Relaxed structures: P63/mmc PtSb(10-10) on Ia-3 La2O3(110)

4 cells of PtSb(10-10) on 1 of La2O3(110), with [2-423] along [1-1-1]; the film is strained by +2.7% and −3.7% in the plane and +0.8% along its normal. The learned potential PET-MAD placed the film on the substrate, for up to three pairs of terminations. DFT then relaxed up to 6 Å on each side of the interface, with the rest of the substrate held and the rest of the film rigid, and the same atoms of each slab alone.

The interface (40 La, 60 O, 32 Pt and 32 Sb atoms), relaxed in r2SCAN+rVV10:
164
Lattice="9.8162 0 0 -3.2721 9.2548 0 0 0 48" pbc="T T F"
La 1.867 5.608 7.444
O 5.573 0.933 7.494
O 5.866 8.563 7.54
O 4.21 5.542 7.626
La 4.71 3.201 7.683
O -0.43 5.976 7.734
La -1.835 7.83 7.651
La 7.859 1.274 7.846
O 2.182 3.456 7.847
O 6.941 3.511 7.941
La 4.751 7.072 9.242
O -0.828 9.176 9.159
O 2.235 6.875 9.324
O -0.577 2.401 9.469
La -1.573 4.601 9.464
La 1.604 9.248 9.515
O 7.155 6.83 9.565
O 7.274 0.117 9.811
La 1.767 2.192 9.777
O 4.268 2.349 9.796
O 7.106 3.474 11.388
O 4.337 5.976 11.377
La -1.453 7.955 11.355
O -0.543 5.659 11.498
La 8.341 1.429 11.553
O 2.224 3.686 11.626
La 1.822 6.041 11.554
O 0.886 0.883 11.704
O 0.866 8.359 11.69
La 4.739 3.617 11.762
O 4.167 9.246 13.234
La 7.994 4.759 13.306
O -2.488 7.166 13.324
O 4.056 2.019 13.445
La 1.636 2.314 13.534
La 4.908 6.941 13.534
O -0.784 2.609 13.624
O 2.488 6.716 13.745
O 5.649 4.636 13.835
La 1.822 9.123 13.763
La 8.367 1.025 15.31
O 2.377 3.726 15.381
O -0.895 5.52 15.395
O 1.041 0.953 15.47
La 4.722 3.207 15.538
La -1.823 7.834 15.538
O 0.551 8.241 15.606
O 5.993 1.169 15.696
O 5.503 7.937 15.681
La 1.45 5.916 15.766
O 5.76 4.558 17.242
O 8.775 2.271 17.331
La 1.45 2.446 17.314
La 4.908 0 17.542
La -1.636 4.627 17.542
O 2.721 7.071 17.452
O 3.823 2.184 17.631
O 0.784 4.697 17.842
La 5.095 6.809 17.77
O -2.231 6.984 17.753
La 5.095 3.339 19.317
O 1.041 1.318 19.403
O 0.551 8.085 19.388
O 5.993 1.014 19.478
La 8.367 1.421 19.546
La 1.822 6.048 19.546
O 5.503 8.302 19.613
O 7.439 3.735 19.688
O 4.167 5.529 19.703
La -1.823 8.23 19.774
La 4.711 0.119 21.34
O 4.044 2.535 21.322
O 0.878 4.621 21.261
O 7.323 6.645 21.48
La 1.631 2.303 21.557
La 4.897 6.942 21.561
O 2.497 7.232 21.608
O 9.012 2.084 21.735
La -1.445 4.503 21.772
O -0.915 9.244 21.806
La 1.82 5.661 23.363
O 5.603 0.944 23.455
La 4.716 3.235 23.512
O 4.338 5.591 23.524
O 5.627 8.305 23.492
La -1.814 7.844 23.565
La 7.974 1.284 23.724
O 2.278 3.304 23.682
O 7.098 3.653 23.675
O -0.575 5.778 23.752
O 2.543 0.162 24.934
O 2.395 7.269 24.924
O -0.447 2.539 25.108
La 4.67 7.071 25.364
La -1.547 4.537 25.503
La 1.542 9.237 25.58
La 1.731 2.162 25.679
O 4.265 2.459 25.737
O 7.137 6.769 25.669
O 7.358 0.169 25.815
Sb 1.407 5.4 27.315
Sb -1.949 7.651 27.438
Sb 7.916 0.825 27.626
Sb 4.695 3.201 27.572
Pt 0.608 0.791 28.535
Pt 7.159 3.195 28.502
Pt 3.805 5.539 28.508
Pt 0.642 7.703 28.53
Pt 2.252 3.115 28.737
Pt -1.036 5.46 28.685
Pt 5.489 7.774 28.724
Pt 5.464 0.852 28.768
Sb 3.004 0.745 29.791
Sb -0.197 3.163 29.802
Sb 6.307 5.463 29.801
Sb 3.023 7.775 29.815
Sb 6.37 2.08 31.022
Sb 3.098 4.388 30.992
Sb -0.192 6.674 30.985
Sb 6.367 8.991 31.017
Pt 3.906 2.055 32.201
Pt 8.833 2.063 32.21
Pt 0.641 4.372 32.205
Pt 5.543 4.381 32.232
Pt 2.262 6.701 32.198
Pt 7.174 6.679 32.206
Pt -0.99 9.005 32.225
Pt 3.906 9.004 32.233
Sb 1.461 2.07 33.423
Sb 8.005 4.384 33.423
Sb 4.733 6.697 33.423
Sb 1.461 9.011 33.423
Sb 8.004 0.913 34.567
Sb 4.732 3.227 34.567
Sb 1.46 5.541 34.567
Sb -1.812 7.854 34.567
Pt 0.639 0.909 35.798
Pt 5.553 0.918 35.8
Pt 2.281 3.231 35.8
Pt 7.183 3.223 35.798
Pt -0.992 5.545 35.8
Pt 3.911 5.536 35.798
Pt 0.639 7.85 35.798
Pt 5.553 7.859 35.8
Sb 3.096 0.912 36.999
Sb -0.176 3.225 36.999
Sb 6.368 5.539 36.999
Sb 3.096 7.853 36.999
Sb 6.367 2.069 38.219
Sb 3.095 4.383 38.219
Sb -0.177 6.696 38.219
Sb 6.367 9.01 38.219
Pt 3.899 2.051 39.31
Pt 8.831 2.085 39.307
Pt 0.627 4.364 39.31
Pt 5.559 4.399 39.307
Pt 2.287 6.712 39.307
Pt 7.172 6.678 39.31
Pt -0.985 9.026 39.307
Pt 3.899 8.992 39.31
Sb 1.462 2.068 40.584
Sb 8.006 4.382 40.584
Sb 4.734 6.695 40.584
Sb 1.462 9.009 40.584

The strained slab of P63/mmc PtSb(10-10) alone (32 Pt and 32 Sb atoms), relaxed in r2SCAN+rVV10:
64
Lattice="9.8162 0 0 -3.2721 9.2548 0 0 0 26.88" pbc="T T F"
Sb 7.928 0.808 6.931
Sb 4.656 3.122 6.931
Sb 1.384 5.436 6.931
Sb -1.888 7.75 6.931
Pt 0.557 0.795 8.177
Pt 5.483 0.821 8.177
Pt 2.211 3.135 8.177
Pt 7.101 3.109 8.177
Pt -1.061 5.449 8.177
Pt 3.829 5.423 8.177
Pt 0.557 7.736 8.177
Pt 5.483 7.763 8.177
Sb 3.02 0.808 9.226
Sb -0.252 3.122 9.226
Sb 6.292 5.436 9.226
Sb 3.02 7.75 9.226
Sb 6.292 1.965 10.474
Sb 3.02 4.279 10.474
Sb -0.252 6.593 10.474
Sb 6.292 8.906 10.474
Pt 3.833 1.958 11.652
Pt 8.751 1.972 11.652
Pt 0.561 4.272 11.652
Pt 5.479 4.286 11.652
Pt 2.207 6.6 11.652
Pt 7.105 6.586 11.652
Pt -1.065 8.913 11.652
Pt 3.833 8.899 11.652
Sb 1.384 1.965 12.868
Sb 7.928 4.279 12.868
Sb 4.656 6.593 12.868
Sb 1.384 8.906 12.868
Sb 7.927 0.808 14.011
Sb 4.655 3.122 14.011
Sb 1.383 5.436 14.011
Sb -1.889 7.75 14.011
Pt 0.562 0.804 15.242
Pt 5.476 0.813 15.245
Pt 2.204 3.127 15.245
Pt 7.106 3.118 15.242
Pt -1.069 5.44 15.245
Pt 3.834 5.432 15.242
Pt 0.562 7.745 15.242
Pt 5.476 7.754 15.245
Sb 3.019 0.807 16.443
Sb -0.253 3.121 16.443
Sb 6.291 5.434 16.443
Sb 3.019 7.748 16.443
Sb 6.29 1.964 17.664
Sb 3.018 4.278 17.664
Sb -0.254 6.592 17.664
Sb 6.29 8.905 17.664
Pt 3.822 1.946 18.755
Pt 8.754 1.98 18.751
Pt 0.55 4.26 18.755
Pt 5.482 4.294 18.751
Pt 2.21 6.608 18.751
Pt 7.094 6.573 18.755
Pt -1.063 8.921 18.751
Pt 3.822 8.887 18.755
Sb 1.385 1.963 20.029
Sb 7.929 4.277 20.029
Sb 4.657 6.591 20.029
Sb 1.385 8.904 20.029

The interface (40 La, 60 O, 32 Pt and 32 Sb atoms), relaxed in r2SCAN+rVV10:
164
Lattice="9.8162 0 0 -3.2721 9.2548 0 0 0 48" pbc="T T F"
O 0.89 4.561 7.449
La 4.711 0.272 7.505
O 4.1 2.507 7.517
O 7.115 6.402 7.649
La 1.665 2.4 7.737
La 4.948 6.988 7.71
O 2.652 7.501 7.728
La -1.365 4.477 7.895
O -0.659 2.122 7.986
O 2.568 0.045 8.06
La 1.816 5.771 9.225
O 4.325 5.663 9.432
O 5.628 8.332 9.392
O 5.627 0.937 9.478
La -1.796 7.83 9.515
La 4.753 3.272 9.612
O 7.13 3.611 9.707
O -0.551 5.779 9.709
La 8.031 1.32 9.823
O 2.262 3.368 9.757
O -0.788 9.168 11.307
O 2.236 6.903 11.372
La 4.723 7.082 11.404
O -0.532 2.456 11.53
La 4.898 0.006 11.61
La -1.616 4.638 11.61
O 7.094 6.813 11.66
La 1.826 2.185 11.82
O 4.312 2.358 11.82
O 7.343 0.053 11.902
O 7.095 3.458 13.432
O 4.314 5.945 13.447
La -1.45 7.966 13.361
O -0.551 5.642 13.522
La 8.367 1.421 13.589
La 1.822 6.048 13.589
O 0.895 0.901 13.747
O 2.231 3.675 13.657
O 0.895 8.362 13.732
La 4.722 3.602 13.818
O 4.167 9.246 15.293
La 7.994 4.759 15.365
O -2.488 7.166 15.382
O 4.056 2.019 15.504
La 1.636 2.314 15.593
La 4.908 6.941 15.593
O -0.784 2.609 15.683
O 2.488 6.716 15.804
La 1.822 9.123 15.822
O 5.649 4.636 15.893
La 8.367 1.025 17.369
O 2.377 3.726 17.439
O 1.041 0.953 17.529
O -0.895 5.52 17.454
La 4.722 3.207 17.597
La -1.823 7.834 17.597
O 5.503 7.937 17.74
O 0.551 8.241 17.665
O 5.993 1.169 17.754
La 1.45 5.916 17.825
O 5.76 4.558 19.3
O 8.775 2.271 19.39
La 1.45 2.446 19.372
O 2.721 7.071 19.511
La 4.908 0 19.601
La -1.636 4.627 19.601
O 3.823 2.184 19.69
La 5.095 6.809 19.829
O -2.231 6.984 19.811
O 0.784 4.697 19.901
La 5.1 3.336 21.383
O 5.994 1.01 21.52
O 1.046 1.323 21.47
O 0.559 8.072 21.455
La 8.357 1.433 21.625
La 1.846 6.046 21.607
O 7.45 3.748 21.744
O 4.178 5.531 21.747
O 5.502 8.315 21.652
La -1.817 8.237 21.814
La 4.763 0.107 23.407
O 4.068 2.577 23.431
O 0.992 4.614 23.351
O 7.333 6.664 23.49
La 1.664 2.296 23.599
La 4.929 6.966 23.595
O 2.514 7.212 23.73
O -0.749 2.173 23.829
La -1.368 4.561 23.798
O 2.4 0.005 23.931
O 5.996 1.18 25.076
O 5.793 8.491 25.153
La 1.768 5.685 25.422
O -0.461 6.024 25.455
La -1.799 7.865 25.547
La 4.807 3.136 25.635
O 4.421 5.584 25.588
O 2.378 3.349 25.706
O 7.26 3.714 25.74
La 8.11 1.188 25.752
Sb 1.523 2.126 27.233
Sb 1.296 8.799 27.391
Sb 4.656 6.48 27.457
Sb 7.875 4.311 27.578
Pt 3.794 1.878 28.594
Pt 0.57 4.162 28.643
Pt 2.222 6.503 28.641
Pt 7.065 6.603 28.602
Pt 3.707 8.884 28.644
Pt -1.077 8.84 28.71
Pt 8.597 2.01 28.767
Pt 5.435 4.222 28.789
Sb 6.184 1.874 29.848
Sb 2.972 4.199 29.817
Sb -0.245 6.528 29.781
Sb 6.242 8.934 29.756
Sb 2.992 0.787 31.009
Sb 6.303 5.461 31.044
Sb 2.998 7.697 31.005
Sb -0.263 3.115 31.057
Pt 0.537 0.768 32.211
Pt 5.454 0.758 32.231
Pt 2.188 3.095 32.224
Pt 7.073 3.09 32.236
Pt 3.834 5.401 32.237
Pt 0.525 7.71 32.16
Pt 5.453 7.756 32.215
Pt -1.081 5.414 32.278
Sb 7.907 0.78 33.435
Sb 4.635 3.094 33.435
Sb 1.363 5.408 33.435
Sb -1.909 7.721 33.435
Sb 1.362 1.937 34.579
Sb 7.906 4.251 34.579
Sb 4.634 6.565 34.579
Sb 1.362 8.878 34.579
Pt 3.813 1.933 35.81
Pt 8.727 1.942 35.812
Pt 0.541 4.247 35.81
Pt 5.455 4.255 35.812
Pt 2.183 6.569 35.812
Pt 7.085 6.561 35.81
Pt -1.089 8.883 35.812
Pt 3.813 8.874 35.81
Sb 6.27 1.936 37.011
Sb 2.998 4.249 37.011
Sb -0.274 6.563 37.011
Sb 6.27 8.877 37.011
Sb 2.997 0.779 38.231
Sb -0.275 3.093 38.231
Sb 6.269 5.407 38.231
Sb 2.997 7.72 38.231
Pt 0.529 0.761 39.322
Pt 5.461 0.795 39.319
Pt 2.189 3.109 39.319
Pt 7.074 3.075 39.322
Pt -1.083 5.423 39.319
Pt 3.801 5.388 39.322
Pt 0.529 7.702 39.322
Pt 5.461 7.737 39.319
Sb 7.908 0.778 40.596
Sb 4.636 3.092 40.596
Sb 1.364 5.406 40.596
Sb -1.908 7.719 40.596
